Relaxed point defects in Pr5As2O10Cl (C2/m)

Each is one defect in a periodic cell, named by the atoms that it adds and removes. Nearby atoms may have rearranged, and its site needn't be the most stable one. Unless it was free, the lattice is the bulk crystal's, which may come from another functional.

As in place of one O atom (As9Cl4O39Pr20, charge +5), loosely relaxed in r2SCAN:
72
Lattice="4.1287 -5.7384 -8.1793 4.1287 5.7384 -8.1793 8.4781 0 8.1473" pbc="T T T"
O 11.107 -0.077 -13.115
As 9.323 0.219 -13.097
Pr 11.669 -0.005 -10.538
O 9.899 -1.721 -10.445
Pr 7.9 -0.556 -9.964
O 9.474 1.431 -10.045
O 5.936 -1.48 -9.044
O 5.987 -4.44 -8.843
O 12.342 -1.385 -8.849
O 12.219 1.443 -8.827
O 6.168 3.322 -8.55
As 6.646 1.648 -8.282
Pr 16.595 0.06 -8.116
O 8.597 -1.266 -7.82
O 8.102 1.721 -7.307
Pr 6.752 -2.821 -7.229
Pr 12.967 0.036 -7.061
O 5.446 1.416 -6.844
O 4.933 -4.281 -6.15
O 11.168 -1.515 -6.188
O 4.914 -1.263 -6.241
O 10.998 1.582 -6.174
Pr 6.937 3.5 -6.047
O 4.798 4.56 -6.007
Pr 9.182 -0.071 -5.889
Pr 2.934 -2.847 -5.775
As 5.307 0.18 -5.318
As 11.445 2.925 -5.05
O 13.245 2.894 -5.113
O 13.331 -2.853 -4.973
As 11.555 -2.841 -5.032
O 6.977 0.002 -4.935
Cl 8.303 -2.816 -4.517
Cl 14.639 0.062 -4.245
Cl 8.454 2.845 -3.766
Cl 2.145 -0.091 -3.684
O 9.737 -0.051 -3.364
As 11.495 -0.068 -3.316
As 5.223 2.667 -3.305
O 3.311 -2.992 -3.192
O 3.485 3.052 -3.161
As 5.082 -3.001 -3.101
Pr 13.631 2.914 -2.738
Pr 13.729 -3.041 -2.476
Pr 7.528 -0.05 -2.445
O 11.765 -1.418 -2.143
O 11.931 1.282 -2.109
O 5.485 1.386 -2.128
O 11.804 -4.414 -1.984
O 5.438 -1.601 -2.029
O 11.895 4.42 -2.006
Pr 9.959 -2.923 -1.116
Pr 10.028 2.857 -1.075
Pr 3.783 -0.018 -1.003
O 8.101 -1.451 -0.715
O 8.191 1.385 -0.747
Pr 12.395 -0.186 -0.17
Pr 6.393 2.882 -0.078
Pr 6.272 -2.803 -0.01
O 10.71 -1.492 0.622
O 4.495 1.53 0.605
O 10.747 -4.284 0.683
O 10.806 1.414 0.705
O 10.708 4.289 0.697
O 4.429 -1.24 0.896
Pr 8.851 -0.013 1.022
O 7.168 1.595 1.938
O 7.015 -1.459 2.015
Pr 5.219 0.294 2.442
Pr 11.366 2.928 2.355
As 7.371 0.026 5.004
O 5.608 0.097 4.986

As in place of one O atom (As9Cl4O39Pr20, charge -1), loosely relaxed in r2SCAN:
72
Lattice="4.1287 -5.7384 -8.1793 4.1287 5.7384 -8.1793 8.4781 0 8.1473" pbc="T T T"
As 9.429 -0.617 -13.008
Cl 6.226 0.107 -12.01
Pr 11.59 0.009 -10.603
Pr 5.338 2.879 -10.561
O 9.626 1.638 -10.33
O 9.653 -1.572 -10.168
Pr 7.891 0.086 -9.324
O 6.041 -1.364 -8.972
O 5.983 -4.227 -8.913
O 12.277 -1.379 -8.889
O 12.263 1.438 -8.905
O 6.005 1.497 -8.861
O 5.997 4.326 -8.862
Pr 4.127 -5.709 -8.124
O 8.677 -1.314 -7.552
O 8.605 1.457 -7.53
Pr 6.826 -2.706 -7.258
Pr 13.01 0.051 -7.15
Pr 6.739 2.896 -7.102
O 4.86 -1.306 -6.251
O 4.834 4.161 -6.3
O 11.201 -1.503 -6.182
O 4.935 1.315 -6.155
O 11.197 1.584 -6.157
Pr 9.273 0.049 -5.8
As 5.113 -4.255 -5.63
As 11.541 -2.826 -5.011
O 13.307 -2.746 -4.977
O 7.03 -0.157 -5.049
As 5.256 -0.056 -5.035
As 11.458 2.933 -4.998
O 13.216 2.889 -4.888
O 7.104 4.985 -4.856
Cl 8.357 -3.195 -4.069
Cl 8.447 2.472 -3.921
O 3.432 2.772 -3.26
As 5.188 -2.666 -3.245
O 3.41 -2.555 -3.202
O 9.732 -0.292 -3.249
As 11.486 -0.06 -3.247
As 5.203 2.843 -3.191
O 9.72 5.552 -3.191
Pr 13.817 -2.837 -2.468
Pr 7.468 0.015 -2.447
O 11.796 -4.416 -2.061
O 11.904 -1.352 -2.068
O 11.768 1.321 -2.119
O 5.525 1.525 -1.993
O 11.889 4.393 -2.033
O 5.547 -1.407 -1.874
Pr 10.001 -2.832 -1.157
Pr 10.014 2.933 -1.151
Pr 3.727 0.014 -1.046
O 8.165 -1.391 -0.738
O 8.173 1.44 -0.736
Pr 6.301 -2.813 -0.053
Pr 12.618 0.034 -0.084
Pr 6.326 2.878 -0.022
O 10.72 -1.374 0.537
O 10.753 1.498 0.574
O 10.686 -4.198 0.658
O 4.439 -1.387 0.717
O 4.461 1.446 0.703
O 10.707 4.327 0.662
Pr 8.874 0.041 0.987
O 7.066 -1.479 1.984
O 7.114 1.563 2.02
Pr 11.389 2.802 2.333
Pr 11.221 -2.664 2.367
Pr 5.071 0.016 2.411
Cl 10.474 0.097 3.699
As 7.356 -0.035 4.982

As in place of one O atom (As9Cl4O39Pr20, charge -3), loosely relaxed in r2SCAN:
72
Lattice="4.1287 -5.7384 -8.1793 4.1287 5.7384 -8.1793 8.4781 0 8.1473" pbc="T T T"
As 8.788 0.444 -13.088
Cl 6.023 -0.057 -11.658
Pr 11.607 0.002 -10.58
Pr 5.347 2.814 -10.567
Pr 5.384 -2.858 -10.516
O 9.615 -1.505 -10.216
O 9.601 1.501 -10.172
Pr 7.842 -0.036 -9.157
O 6.207 4.309 -9.098
O 6.074 -4.313 -8.873
O 12.234 -1.375 -8.885
O 5.995 1.422 -8.88
O 12.284 1.467 -8.938
O 6.006 -1.501 -8.739
Pr 10.456 -2.835 -8.18
Pr 4.185 0.042 -8.137
Pr 4.189 5.677 -8.111
O 8.598 1.38 -7.469
O 8.6 -1.444 -7.427
Pr 12.964 0.094 -7.156
Pr 6.714 2.942 -7.164
Pr 6.742 -2.981 -7.059
O 4.58 3.708 -7.087
O 4.699 -4.118 -6.383
O 11.221 -1.489 -6.139
O 4.909 -1.359 -6.104
O 4.99 1.248 -6.078
O 11.137 1.55 -6.134
Pr 3.006 2.88 -5.799
Pr 9.23 -0.005 -5.747
As 6.731 5.264 -5.226
As 11.581 -2.801 -4.955
O 13.301 2.682 -4.962
As 11.541 2.862 -4.996
O 13.327 -2.769 -4.872
As 5.259 -0.067 -4.916
O 7.037 -0.12 -4.884
Cl 8.378 -3.051 -4.155
Cl 8.506 2.585 -3.777
As 5.132 -3.205 -3.43
O 3.397 -2.843 -3.343
O 9.738 -0.283 -3.182
As 11.487 -0.043 -3.172
O 3.453 2.82 -3.244
As 5.227 2.894 -3.22
Pr 7.475 -0.009 -2.383
O 11.878 -4.421 -2.074
O 11.918 -1.355 -2.018
O 11.746 1.314 -2.014
O 5.585 1.601 -2.02
O 11.868 4.377 -2.011
O 5.663 -1.398 -1.911
Pr 10.029 -2.842 -1.16
Pr 3.882 -0.037 -1.087
Pr 10.015 2.925 -1.022
O 8.234 -1.406 -0.68
O 8.171 1.439 -0.651
Pr 6.292 -2.809 -0.115
O 10.668 -4.23 0.612
O 10.771 -1.398 0.569
O 4.584 -1.409 0.722
O 4.579 1.423 0.687
O 10.76 1.467 0.673
O 10.523 4.348 0.736
Pr 8.933 0.033 1.033
O 7.199 -1.537 2.006
O 7.191 1.599 2.04
Pr 11.338 -2.746 2.292
Pr 5.311 0.048 2.364
Cl 10.48 -0.041 3.744
O 5.622 -0.07 4.995
As 7.388 -0.041 4.998

As in place of one O atom (As9Cl4O39Pr20, charge +2, atomic moments summing to 0.6 μB), loosely relaxed in r2SCAN:
72
Lattice="4.1287 -5.7384 -8.1793 4.1287 5.7384 -8.1793 8.4781 0 8.1473" pbc="T T T"
As 9.387 -0.01 -13.17
Cl 6.177 0 -11.946
Pr 5.359 -2.804 -10.592
Pr 11.62 -0.012 -10.527
O 9.628 -1.554 -10.217
O 9.598 1.521 -10.201
O 5.934 4.217 -9.341
Pr 7.91 -0.015 -9.249
O 6.051 -4.302 -8.908
O 5.998 -1.331 -8.868
O 12.305 -1.399 -8.84
O 12.241 1.424 -8.819
As 5.941 2.613 -8.499
Pr 10.314 2.849 -8.202
O 8.616 -1.445 -7.566
O 8.428 1.378 -7.374
Pr 6.75 -2.868 -7.163
Pr 13.037 0.057 -7.084
O 5.017 -4.446 -6.206
O 11.258 -1.559 -6.168
O 5.007 -1.326 -6.178
O 4.918 1.321 -6.169
O 11 1.477 -6.209
O 4.946 4.376 -6.126
Pr 7.017 2.891 -5.971
Pr 3.048 -2.892 -5.92
Pr 9.232 -0.148 -5.776
Pr 2.959 2.84 -5.807
O 13.329 2.529 -5.477
As 11.581 2.785 -5.18
As 11.591 -2.89 -5.009
As 5.24 0.007 -4.999
O 13.357 -2.854 -4.925
O 7.014 0.326 -4.901
O 7.033 5.459 -4.895
Cl 8.234 -2.803 -4.419
Cl 8.737 3.029 -3.731
O 3.354 -2.932 -3.364
O 9.69 -0.109 -3.258
As 11.458 -0.031 -3.258
O 3.462 2.778 -3.307
As 5.109 -2.885 -3.207
As 5.206 2.821 -3.155
O 9.687 -5.37 -3.124
Pr 13.567 2.913 -3.003
Pr 7.482 -0.034 -2.394
O 11.966 -4.385 -2.088
O 11.833 -1.353 -2.103
O 11.806 1.318 -2.108
O 11.725 4.431 -2.127
O 5.41 -1.559 -2.005
O 5.507 1.5 -1.997
Pr 9.994 -2.942 -1.201
Pr 3.765 -0.034 -0.971
Pr 10.039 2.873 -1.045
O 8.124 -1.482 -0.741
O 8.176 1.377 -0.73
Pr 12.483 -0.039 -0.065
Pr 12.599 5.707 -0.08
Pr 6.373 2.846 0.004
O 10.842 -4.326 0.53
O 10.795 -1.493 0.536
O 4.492 1.397 0.716
O 10.728 1.417 0.67
O 10.764 4.305 0.704
O 4.363 -1.435 0.896
Pr 8.887 -0.069 1.007
O 7.053 -1.566 1.969
O 7.168 1.521 1.981
Pr 5.171 0.104 2.462
Cl 10.394 -0.285 3.723
As 7.308 0.087 4.951

As in place of one O atom (As9Cl4O39Pr20, charge +4, atomic moments summing to 0.6 μB), loosely relaxed in r2SCAN:
72
Lattice="4.1287 -5.7384 -8.1793 4.1287 5.7384 -8.1793 8.4781 0 8.1473" pbc="T T T"
As 9.382 0.058 -13.138
O 7.446 2.682 -11.408
Pr 11.679 -0.015 -10.492
O 9.789 -1.622 -10.288
O 9.664 1.493 -10.202
Pr 7.928 -0.266 -9.67
O 5.992 -1.344 -8.955
O 6.103 3.896 -9.021
O 6.042 -4.358 -8.91
O 12.336 -1.389 -8.78
O 12.28 1.446 -8.778
As 6.224 2.178 -8.59
O 7.797 1.695 -7.957
O 8.635 -1.295 -7.683
Pr 6.757 -2.823 -7.217
Pr 13.053 0.058 -7.027
O 5.036 -4.401 -6.184
O 5.011 -1.293 -6.195
O 4.903 1.389 -6.164
O 10.792 1.542 -6.244
O 11.231 -1.567 -6.107
O 4.93 4.412 -6.083
Pr 3.031 -2.899 -5.852
Pr 6.935 3.086 -5.911
Pr 9.241 -0.203 -5.759
Pr 2.934 2.874 -5.77
O 13.227 2.523 -5.421
As 11.466 2.814 -5.176
As 11.578 -2.93 -4.98
As 5.292 0.055 -5.039
O 7.065 0.419 -5.024
O 13.342 -2.93 -4.914
O 7.015 5.467 -4.868
Cl 8.208 -2.731 -4.492
Cl 14.636 -0.048 -4.064
Cl 8.621 2.997 -3.683
O 9.728 -0.068 -3.272
As 5.087 -2.913 -3.179
As 11.498 -0.011 -3.241
As 5.219 2.745 -3.166
O 3.476 2.95 -3.189
O 9.726 -5.458 -3.136
Pr 13.55 2.927 -3.01
Pr 13.79 -2.867 -2.442
Pr 7.499 0.01 -2.421
O 11.823 -1.342 -2.086
O 11.898 1.345 -2.077
O 11.84 4.43 -2.096
O 11.921 -4.39 -2.027
O 5.41 -1.562 -2.018
O 5.492 1.462 -1.98
Pr 10.019 -2.934 -1.132
Pr 10.046 2.878 -1.032
Pr 3.764 -0.061 -0.916
O 8.121 -1.45 -0.756
O 8.182 1.391 -0.727
Pr 6.3 -2.81 -0.098
Pr 12.466 -0.077 -0.023
Pr 6.396 2.859 0.003
Pr 12.595 5.721 -0.026
O 10.864 -4.326 0.61
O 10.778 -1.502 0.604
O 4.486 1.44 0.721
O 10.745 1.427 0.682
O 10.773 4.306 0.712
O 4.372 -1.436 0.974
Pr 8.887 -0.034 1.032
O 7.051 -1.524 1.964
O 7.156 1.522 1.979
Pr 5.178 0.139 2.474
Cl 10.456 -0.337 3.84
As 7.355 0.086 4.973

As in place of one O atom (As9Cl4O39Pr20, charge -2, atomic moments summing to 0.6 μB), loosely relaxed in r2SCAN:
72
Lattice="4.1287 -5.7384 -8.1793 4.1287 5.7384 -8.1793 8.4781 0 8.1473" pbc="T T T"
As 8.943 0.479 -13.004
Cl 6.037 -0.032 -11.742
Pr 5.371 -2.857 -10.545
Pr 11.601 0.025 -10.538
O 9.614 -1.525 -10.212
O 9.619 1.566 -10.149
Pr 7.843 -0.017 -9.188
O 6.153 4.312 -9.065
O 6.058 -4.309 -8.874
O 12.234 -1.381 -8.871
O 5.984 1.433 -8.893
O 12.297 1.459 -8.877
O 6.013 -1.493 -8.785
Pr 10.446 -2.836 -8.191
Pr 4.174 0.017 -8.173
Pr 4.162 5.666 -8.126
O 8.588 -1.433 -7.451
O 8.59 1.387 -7.46
Pr 6.697 2.943 -7.187
Pr 6.733 -2.95 -7.07
Pr 12.99 0.053 -7.119
O 4.637 3.858 -6.86
O 4.726 -4.192 -6.336
O 11.199 -1.498 -6.149
O 4.911 -1.368 -6.144
O 4.995 1.242 -6.124
O 11.146 1.548 -6.122
Pr 9.226 -0.017 -5.753
Pr 2.993 2.837 -5.816
As 6.774 5.203 -5.169
As 11.573 -2.807 -4.971
As 5.255 -0.067 -4.958
O 13.312 2.706 -4.969
As 11.552 2.863 -4.98
O 13.321 -2.742 -4.901
O 7.027 -0.145 -4.89
Cl 8.362 -3.085 -4.192
Cl 8.511 2.53 -3.795
O 3.427 -2.765 -3.282
O 3.453 2.805 -3.252
As 5.192 -2.894 -3.223
O 9.726 -0.293 -3.177
As 11.48 -0.06 -3.189
As 5.227 2.876 -3.224
Pr 7.505 0.007 -2.395
Pr 13.819 2.82 -2.441
O 11.853 -4.414 -2.08
O 5.576 -1.535 -2.041
O 11.908 -1.366 -2.028
O 11.755 1.306 -2.05
O 5.576 1.556 -2.028
O 11.867 4.373 -2.026
Pr 10.029 -2.86 -1.129
Pr 3.809 0.007 -1.081
Pr 10.005 2.914 -1.066
O 8.173 -1.412 -0.695
O 8.168 1.429 -0.674
Pr 6.306 -2.867 -0.013
O 10.695 -4.25 0.642
O 10.762 -1.426 0.587
O 10.769 1.452 0.629
O 4.598 -1.384 0.658
O 4.55 1.429 0.678
O 10.561 4.322 0.696
Pr 8.936 0.023 1.026
O 7.186 -1.54 2.016
O 7.192 1.593 2.019
Pr 11.372 -2.769 2.322
Pr 5.318 0.056 2.348
Cl 10.47 -0.019 3.732
O 5.601 -0.086 5
As 7.366 -0.037 4.993

As in place of one Cl atom (As9Cl3O40Pr20, charge +2), loosely relaxed in r2SCAN:
72
Lattice="4.1287 -5.7384 -8.1793 4.1287 5.7384 -8.1793 8.4781 0 8.1473" pbc="T T T"
Pr 8.252 0.011 -16.335
As 9.313 0.029 -13.177
O 11.083 0.018 -13.151
Pr 11.573 0.002 -10.645
Pr 5.35 -2.918 -10.519
Pr 5.374 2.93 -10.439
O 9.62 -1.53 -10.242
O 9.657 1.533 -10.218
Pr 7.828 0.024 -9.252
O 12.243 -1.436 -8.968
O 5.969 -1.45 -8.862
O 12.267 1.429 -8.944
O 6.029 -4.303 -8.844
O 5.982 1.489 -8.766
O 6.041 4.314 -8.755
Pr 4.168 0.019 -8.092
O 8.562 -1.425 -7.553
O 8.574 1.415 -7.521
Pr 12.975 -0.029 -7.249
Pr 6.733 -2.873 -7.091
Pr 6.755 2.881 -6.996
O 4.87 -4.373 -6.164
O 11.206 -1.549 -6.181
O 11.149 1.482 -6.174
O 4.928 -1.319 -6.132
O 4.867 1.349 -6.11
O 4.845 4.419 -6.124
Pr 2.975 -2.818 -5.807
Pr 9.201 -0.048 -5.841
As 11.551 -2.868 -5.01
As 5.225 0.02 -4.952
O 6.992 0.083 -4.951
As 11.457 2.734 -4.985
O 13.331 -2.763 -4.876
O 13.391 2.217 -4.722
As 13.644 0.371 -4.317
Cl 8.355 -2.769 -4.183
Cl 8.463 2.926 -4.231
O 9.912 0.066 -3.423
O 3.398 2.912 -3.288
O 3.404 -2.99 -3.233
As 5.175 -2.885 -3.204
As 5.182 2.872 -3.211
As 11.586 0.087 -3.058
Pr 7.487 -0.01 -2.452
O 11.867 -1.315 -2.089
O 11.845 4.42 -2.07
O 11.847 -4.387 -2.014
O 5.496 -1.536 -2.042
O 11.803 1.406 -1.957
O 5.501 1.53 -2.043
Pr 10.008 -2.9 -1.11
Pr 9.998 2.907 -1.116
Pr 3.772 -0.002 -0.985
O 8.162 -1.412 -0.76
O 8.17 1.412 -0.796
Pr 6.299 -2.877 -0.052
Pr 6.299 2.857 -0.036
O 10.759 -1.465 0.62
O 10.726 1.465 0.646
O 10.726 4.29 0.631
O 10.717 -4.271 0.682
O 4.473 1.413 0.742
O 4.529 -1.411 0.753
Pr 8.907 0.016 0.977
O 7.162 1.525 1.992
O 7.27 -1.638 2.095
Pr 11.387 2.859 2.34
Pr 5.141 0.019 2.443
Cl 10.428 -0.271 3.838
As 7.358 0.04 4.979
O 5.586 0.05 4.985

As in place of one Cl atom (As9Cl3O40Pr20, charge +4), loosely relaxed in r2SCAN:
72
Lattice="4.1287 -5.7384 -8.1793 4.1287 5.7384 -8.1793 8.4781 0 8.1473" pbc="T T T"
As 9.304 -0.01 -13.188
O 11.063 -0.004 -13.032
Pr 11.577 0.003 -10.518
Pr 5.321 2.926 -10.516
O 9.652 -1.524 -10.219
O 9.6 1.543 -10.244
Pr 7.815 -0.026 -9.266
O 6.006 -4.313 -8.9
O 5.929 -1.48 -8.909
O 5.933 1.46 -8.906
O 6.013 4.29 -8.884
O 12.245 -1.431 -8.832
O 12.243 1.432 -8.838
Pr 10.383 2.862 -8.249
Pr 4.114 -0.011 -8.109
O 8.531 -1.427 -7.536
O 8.536 1.401 -7.543
Pr 6.696 -2.879 -7.159
Pr 13.057 -0.014 -7.13
Pr 6.704 2.855 -7.138
O 4.925 -4.416 -6.191
O 4.933 -1.34 -6.163
O 4.93 1.322 -6.155
O 4.919 4.396 -6.181
O 11.111 -1.532 -6.087
O 11.115 1.502 -6.094
Pr 3.045 -2.918 -5.827
Pr 9.128 -0.01 -5.837
Pr 3.02 2.873 -5.82
As 11.318 -2.857 -5.001
As 5.205 -0.012 -4.974
As 11.3 2.825 -5.004
O 13.861 -1.379 -4.907
O 6.978 -0.013 -4.877
O 13.854 1.423 -4.854
Cl 8.86 -2.891 -4.269
Cl 8.817 2.846 -4.318
As 13.93 -0.001 -3.881
O 9.784 -0.005 -3.357
O 3.402 -2.832 -3.297
O 3.424 3 -3.273
As 5.182 -2.853 -3.215
As 5.19 2.894 -3.209
As 11.479 -0.013 -3.062
Pr 13.798 -2.968 -2.396
Pr 7.462 0.004 -2.392
O 11.791 -4.409 -2.094
O 5.489 1.545 -2.05
O 11.831 4.381 -2.097
O 5.513 -1.53 -2.043
O 11.767 -1.38 -2.01
O 11.778 1.361 -2.025
Pr 9.991 2.91 -1.08
Pr 9.988 -2.906 -1.044
Pr 3.757 -0.006 -1.047
O 8.136 -1.416 -0.724
O 8.13 1.425 -0.726
Pr 6.254 2.868 -0.066
O 10.777 -4.308 0.627
O 10.776 4.281 0.612
O 10.693 -1.478 0.736
O 4.438 -1.422 0.713
O 4.435 1.401 0.714
O 10.706 1.468 0.664
Pr 8.883 0.014 1.01
O 7.062 -1.591 2.064
O 7.051 1.563 2.065
Pr 5.023 -0.013 2.422
Cl 10.285 0.371 3.805
O 5.522 -0.056 5.005
As 7.286 -0.017 4.952
Pr 8.471 -0.015 8.103

As in place of one Cl atom (As9Cl3O40Pr20, charge -2), loosely relaxed in r2SCAN:
72
Lattice="4.1287 -5.7384 -8.1793 4.1287 5.7384 -8.1793 8.4781 0 8.1473" pbc="T T T"
As 9.317 -0.014 -13.152
O 11.138 -0.009 -13.148
Pr 11.609 0.002 -10.601
O 9.627 -1.535 -10.206
O 9.63 1.538 -10.213
Pr 7.759 0.003 -9.311
O 5.965 -4.269 -8.889
O 12.277 -1.416 -8.901
O 12.282 1.425 -8.907
O 5.965 4.271 -8.891
O 5.954 -1.471 -8.81
O 5.951 1.473 -8.81
Pr 10.42 -2.862 -8.194
Pr 10.42 2.864 -8.192
O 8.567 -1.417 -7.49
O 8.568 1.415 -7.487
Pr 6.705 -2.886 -7.118
Pr 13.083 0.001 -7.081
Pr 6.707 2.885 -7.123
O 4.913 -4.41 -6.156
O 11.228 -1.545 -6.174
O 11.228 1.544 -6.182
O 4.912 4.4 -6.174
O 4.89 -1.343 -6.122
O 4.888 1.34 -6.117
Pr 9.245 -0.006 -5.776
Pr 2.908 -2.965 -5.722
Pr 2.905 2.961 -5.727
As 11.525 -2.905 -5.02
As 5.23 -0.004 -4.969
As 11.524 2.896 -5.02
O 7.003 0.001 -4.944
Cl 8.353 -2.884 -4.17
As 14.64 0 -4.129
Cl 8.363 2.861 -4.112
Cl 2.053 0 -3.959
As 5.198 -2.845 -3.188
O 3.451 -2.687 -3.161
O 9.68 -0.025 -3.231
As 11.529 0.009 -3.239
O 3.453 2.694 -3.168
As 5.2 2.857 -3.192
Pr 13.802 -2.784 -2.491
Pr 13.799 2.79 -2.487
Pr 7.529 0.004 -2.377
O 11.814 -4.394 -2.084
O 11.802 -1.331 -2.05
O 11.818 4.4 -2.089
O 5.605 -1.527 -2.032
O 11.791 1.339 -2.036
O 5.604 1.532 -2.041
Pr 3.669 0 -1.158
Pr 10.013 -2.842 -1.083
Pr 10.011 2.853 -1.076
O 8.169 -1.401 -0.638
O 8.172 1.406 -0.641
Pr 12.578 0 -0.01
O 10.763 -4.266 0.599
O 4.413 -1.406 0.619
O 4.414 1.406 0.613
O 10.764 4.272 0.6
O 10.747 -1.46 0.691
O 10.747 1.46 0.692
Pr 8.908 0.003 1.137
O 6.966 -1.524 2.012
O 6.968 1.524 2.003
Pr 5.047 0.003 2.356
O 9.139 -2.631 3.117
O 9.14 2.624 3.113
O 5.578 -0.001 4.914
As 7.352 0.005 4.94
Pr 8.488 0.002 8.119

As in place of one Cl atom (As9Cl3O40Pr20, charge -4), loosely relaxed in r2SCAN:
72
Lattice="4.1287 -5.7384 -8.1793 4.1287 5.7384 -8.1793 8.4781 0 8.1473" pbc="T T T"
As 9.318 0.053 -13.201
Pr 11.608 -0.023 -10.652
Pr 5.376 2.797 -10.583
O 9.61 -1.537 -10.182
O 9.618 1.502 -10.214
O 12.313 -1.527 -9.052
Pr 7.894 -0.032 -9.112
O 12.263 1.349 -8.969
O 5.942 4.243 -8.873
O 5.98 -4.32 -8.829
O 6.143 -1.525 -8.784
O 6.066 1.416 -8.801
Pr 10.423 -2.869 -8.146
O 8.636 1.416 -7.374
O 8.62 -1.433 -7.318
Pr 13.064 -0.092 -7.281
Pr 6.736 -2.924 -7.067
Pr 6.715 2.837 -7.089
O 11.323 1.519 -6.264
O 4.79 -4.411 -6.21
O 11.324 -1.516 -6.186
O 4.944 4.411 -6.155
O 4.916 -1.382 -6.113
O 4.841 1.318 -6.129
Pr 9.331 0.087 -5.571
O 6.937 -5.387 -5
As 11.584 -2.837 -4.975
As 5.224 -0.01 -4.985
O 6.981 0.084 -4.976
As 11.616 2.536 -4.783
Cl 8.168 3.297 -4.47
As 14.455 0.06 -4.09
Cl 8.519 -2.535 -3.934
Cl 2.08 -0.007 -3.827
As 12.089 0.357 -3.64
O 3.483 -2.757 -3.251
O 3.456 2.803 -3.297
As 5.234 -2.879 -3.185
O 9.342 0.854 -3.24
As 5.197 2.865 -3.2
Pr 13.787 -2.873 -2.428
Pr 7.499 0.018 -2.37
O 11.768 4.275 -2.164
O 11.857 -4.552 -2.129
O 5.545 -1.566 -2.017
O 12.026 1.238 -1.999
O 5.529 1.54 -2.027
O 12.004 -1.72 -1.679
Pr 9.996 2.549 -1.298
Pr 10.104 -2.855 -1.113
Pr 3.678 -0.02 -1.13
O 8.273 -1.444 -0.739
O 8.075 1.366 -0.548
Pr 12.588 -0.15 -0.093
Pr 12.583 5.682 -0.111
Pr 6.352 -2.819 0.055
O 10.778 4.204 0.543
O 10.739 -4.327 0.599
O 4.325 -1.427 0.577
O 4.44 1.403 0.61
O 10.753 1.382 0.582
O 10.693 -1.475 0.791
Pr 8.813 -0.097 1.167
O 6.898 -1.288 1.698
O 6.933 1.602 2.096
Pr 5.115 -0.052 2.324
Pr 11.374 2.842 2.284
Pr 11.346 -2.947 2.398
O 9.193 2.584 3.12
O 9.148 -2.587 3.206
As 7.35 -0.106 4.867
O 5.575 0.056 4.854

As in place of one Cl atom (As9Cl3O40Pr20, charge +3, atomic moments summing to 0.6 μB), loosely relaxed in r2SCAN:
72
Lattice="4.1287 -5.7384 -8.1793 4.1287 5.7384 -8.1793 8.4781 0 8.1473" pbc="T T T"
As 9.359 -0.015 -13.196
O 11.124 -0.015 -13.058
As 6.205 0.017 -12.208
Pr 11.592 0.004 -10.509
O 9.661 -1.511 -10.196
O 9.601 1.534 -10.225
Pr 7.816 -0.028 -9.226
O 5.98 -4.287 -8.943
O 5.924 -1.471 -8.9
O 5.928 1.444 -8.883
O 5.99 4.26 -8.926
O 12.248 -1.422 -8.813
O 12.244 1.423 -8.818
Pr 10.372 -2.868 -8.234
Pr 10.372 2.856 -8.237
O 8.525 -1.43 -7.496
O 8.528 1.4 -7.503
Pr 6.686 -2.884 -7.178
Pr 6.693 2.86 -7.152
Pr 13.056 -0.018 -7.076
O 4.956 -4.427 -6.205
O 4.921 -1.346 -6.177
O 4.915 1.324 -6.162
O 4.941 4.398 -6.192
O 11.092 -1.546 -6.114
O 11.094 1.509 -6.124
Pr 3.052 -2.947 -5.832
Pr 9.116 -0.013 -5.785
Pr 3.017 2.887 -5.826
As 11.318 -2.844 -5.002
As 5.182 -0.016 -4.993
As 11.305 2.803 -5.007
O 6.951 -0.01 -4.859
O 13.867 -1.378 -4.801
O 13.855 1.439 -4.766
Cl 8.844 -2.898 -4.262
Cl 8.809 2.852 -4.314
O 3.395 -2.864 -3.306
O 3.425 3.066 -3.281
As 5.171 -2.872 -3.207
O 9.648 -0.001 -3.225
As 11.412 -0.019 -3.178
As 5.181 2.922 -3.202
Pr 13.746 -2.863 -2.444
Pr 7.433 0.004 -2.363
Pr 13.746 2.809 -2.407
O 11.778 -4.405 -2.102
O 5.451 1.559 -2.057
O 11.821 4.367 -2.104
O 5.482 -1.542 -2.043
O 11.744 -1.363 -2.024
O 11.759 1.33 -2.042
Pr 3.711 -0.009 -1.067
Pr 9.985 2.885 -1.073
Pr 9.979 -2.885 -1.044
O 8.105 -1.423 -0.686
O 8.097 1.432 -0.692
Pr 12.56 -0.014 -0.022
O 10.774 -4.316 0.632
O 10.77 4.285 0.625
O 4.428 -1.421 0.697
O 4.425 1.394 0.696
O 10.693 1.467 0.671
O 10.676 -1.486 0.756
Pr 8.871 0.016 1.028
O 7.065 -1.596 2.076
O 7.052 1.561 2.076
Pr 5.041 -0.015 2.405
Cl 10.274 0.468 3.792
O 5.526 -0.064 4.988
As 7.291 -0.022 4.951
Pr 8.479 -0.02 8.074
